Relaxed structures from a DFT study of a free-standing (101) film of 5 cation layers cut from tetragonal (P42/nmc) ZrO2; indexed on a 3.6 × 3.6 × 5.2 Å cell, with 4 × (O replaced by NH) on each face per 45 Å² cell

They can include metastable forms, forms that only their symmetry keeps from distorting, and reference structures, such as a clean host or a free molecule. Many lattices were held, and may come from another functional. Learned potentials proposed many of the starting structures, and made any amorphous part.

A film (8 H, 8 N, 32 O and 20 Zr atoms), relaxed in r2SCAN+rVV10:
68
Lattice="7.1895 0 0 3.5947 6.3247 0 0 0 29.9" pbc="T T F"
H 7.22 0.333 7.036
H 8.312 5.958 7.003
H 3.302 0.37 7.062
H 5.405 3.782 7.089
N 4.048 0.023 7.668
N 7.234 0.324 8.059
N 5.342 3.686 8.105
O 9.006 3.664 8.349
Zr 3.581 4.618 9.001
Zr 5.411 1.454 9.121
Zr 7.182 4.527 9.138
Zr 1.596 1.581 9.206
O 3.564 2.194 9.65
N 7.096 2.465 9.785
O 8.971 5.833 9.931
O 5.538 5.888 9.851
O 3.707 4.419 11.02
O 7.192 4.533 11.226
O 5.351 1.63 11.442
O 1.757 1.656 11.408
Zr 3.568 2.55 11.995
Zr 7.13 2.594 11.984
Zr 5.382 5.714 11.976
Zr 8.933 5.746 12.028
O 7.175 0.208 12.592
O 3.556 0.291 12.631
O 9.044 3.825 12.845
O 5.377 3.81 12.873
O 3.591 2.39 14.072
O 7.211 2.377 14.078
O 5.371 5.943 14.357
O 8.965 5.962 14.352
Zr 3.565 0.502 14.949
Zr 7.177 0.493 14.945
Zr 8.964 3.639 14.938
Zr 5.373 3.658 14.964
O 7.178 4.525 15.533
O 3.565 4.515 15.551
O 1.813 1.756 15.823
O 5.393 1.769 15.822
O 3.573 0.331 17.039
O 7.249 0.327 17.04
O 8.948 3.85 17.27
O 5.38 3.944 17.299
Zr 1.772 1.595 17.905
Zr 5.333 1.551 17.911
Zr 3.541 4.73 17.87
Zr 7.183 4.751 17.921
O 3.557 2.52 18.454
O 7.146 2.487 18.49
O 8.997 5.938 18.669
O 5.487 6.048 18.879
O 3.574 4.635 19.971
O 7.337 4.583 20.043
N 5.296 1.679 20.114
O 1.766 1.953 20.242
Zr 6.986 2.564 20.691
Zr 3.613 2.691 20.777
Zr 8.979 5.943 20.759
Zr 5.374 5.851 20.897
O 7.208 0.484 21.549
N 3.542 0.458 21.791
N 5.437 3.821 21.837
N 9.436 4.121 22.231
H 3.606 0.361 22.807
H 8.689 3.776 22.837
H 5.429 3.813 22.86
H 2.916 4.509 22.897

A film (8 H, 8 N, 32 O and 20 Zr atoms), relaxed in r2SCAN+rVV10:
68
Lattice="7.1895 0 0 3.5947 6.3247 0 0 0 29.9" pbc="T T F"
H 6.061 5.96 7.018
H 7.142 0.331 7.054
H 3.883 0.37 7.075
H 8.967 3.789 7.107
N 3.137 0.025 7.682
N 7.136 0.325 8.076
N 9.03 3.689 8.123
O 5.366 3.663 8.365
Zr 3.605 4.62 9.02
Zr 1.771 1.456 9.134
Zr 5.587 1.582 9.224
Zr 7.189 4.528 9.153
O 3.617 2.196 9.67
N 7.277 2.467 9.801
O 5.402 5.836 9.942
O 8.833 5.887 9.873
O 3.494 4.424 11.039
O 7.169 4.534 11.243
O 5.425 1.66 11.425
O 1.829 1.626 11.46
Zr 3.611 2.552 12.009
Zr 7.24 2.595 12.006
Zr 5.436 5.741 12.042
Zr 8.985 5.719 11.995
O 7.193 0.208 12.61
O 3.625 0.294 12.649
O 5.329 3.819 12.875
O 8.997 3.815 12.875
O 3.57 2.393 14.088
O 7.187 2.377 14.098
O 8.994 5.944 14.379
O 5.408 5.957 14.362
Zr 3.61 0.507 14.97
Zr 7.199 0.488 14.954
Zr 9.004 3.64 14.968
Zr 5.394 3.65 14.969
O 3.605 4.52 15.568
O 7.198 4.518 15.554
O 1.805 1.752 15.846
O 5.36 1.766 15.832
O 7.195 0.337 17.039
O 3.551 0.323 17.073
O 5.405 3.926 17.316
O 9.001 3.858 17.281
Zr 5.425 1.547 17.93
Zr 1.817 1.589 17.926
Zr 3.594 4.746 17.931
Zr 7.224 4.734 17.882
O 3.617 2.497 18.494
O 7.216 2.51 18.492
O 8.998 5.932 18.699
O 5.288 6.033 18.876
O 7.192 4.649 19.979
N 5.442 1.68 20.131
O 3.455 4.569 20.069
O 1.828 1.922 20.25
Zr 7.164 2.701 20.738
Zr 3.784 2.57 20.754
Zr 9.048 5.943 20.781
Zr 5.353 5.845 20.913
O 7.232 0.418 21.612
N 3.568 0.499 21.783
N 5.349 3.821 21.862
N 8.548 4.058 22.208
H 3.641 0.42 22.801
H 9.267 3.668 22.822
H 5.406 3.808 22.882
H 7.875 4.444 22.869

A film (8 H, 8 N, 32 O and 20 Zr atoms), relaxed in r2SCAN+rVV10:
68
Lattice="7.1895 0 0 3.5947 6.3247 0 0 0 29.8" pbc="T T F"
H 3.659 0.289 6.982
H 7.114 0.29 6.982
H 8.983 3.361 7.108
H 8.982 4.963 7.101
N 8.983 4.166 7.737
N 3.617 0.394 7.997
N 7.158 0.395 7.997
O 5.388 3.641 8.291
Zr 5.389 1.534 9.035
Zr 1.793 1.274 9.072
Zr 3.69 4.678 9.087
Zr 7.087 4.678 9.088
O 3.445 2.516 9.597
O 7.33 2.515 9.599
N 5.388 5.789 9.867
O 8.982 5.843 9.891
O 5.387 1.775 11.166
O 3.597 4.501 11.161
O 7.179 4.502 11.162
O 1.794 1.626 11.381
Zr 3.571 2.572 11.937
Zr 7.205 2.571 11.942
Zr 5.389 5.713 11.982
Zr 8.982 5.693 11.966
O 3.641 0.313 12.56
O 7.135 0.314 12.552
O 5.388 3.775 12.846
O 8.981 3.801 12.806
O 3.546 2.399 14.028
O 7.225 2.395 14.032
O 8.984 5.923 14.336
O 5.387 5.969 14.281
Zr 3.592 0.51 14.896
Zr 7.182 0.506 14.896
Zr 8.991 3.638 14.912
Zr 5.388 3.653 14.916
O 3.607 4.522 15.512
O 7.178 4.523 15.501
O 1.796 1.745 15.793
O 5.373 1.763 15.752
O 3.559 0.33 17.003
O 7.183 0.338 16.983
O 8.993 3.862 17.21
O 5.396 3.912 17.271
Zr 7.215 4.74 17.819
Zr 5.418 1.548 17.868
Zr 1.811 1.587 17.868
Zr 3.584 4.745 17.864
O 3.606 2.494 18.433
O 7.216 2.511 18.431
O 8.989 5.93 18.639
O 5.294 6.031 18.806
O 7.186 4.648 19.917
O 3.456 4.57 20.004
N 5.437 1.681 20.064
O 1.824 1.916 20.192
Zr 3.781 2.57 20.69
Zr 7.159 2.702 20.673
Zr 9.045 5.943 20.719
Zr 5.35 5.844 20.847
O 7.228 0.416 21.547
N 3.567 0.497 21.72
N 5.345 3.82 21.798
N 8.548 4.057 22.142
H 3.639 0.419 22.737
H 9.267 3.668 22.756
H 5.402 3.806 22.818
H 7.875 4.443 22.804
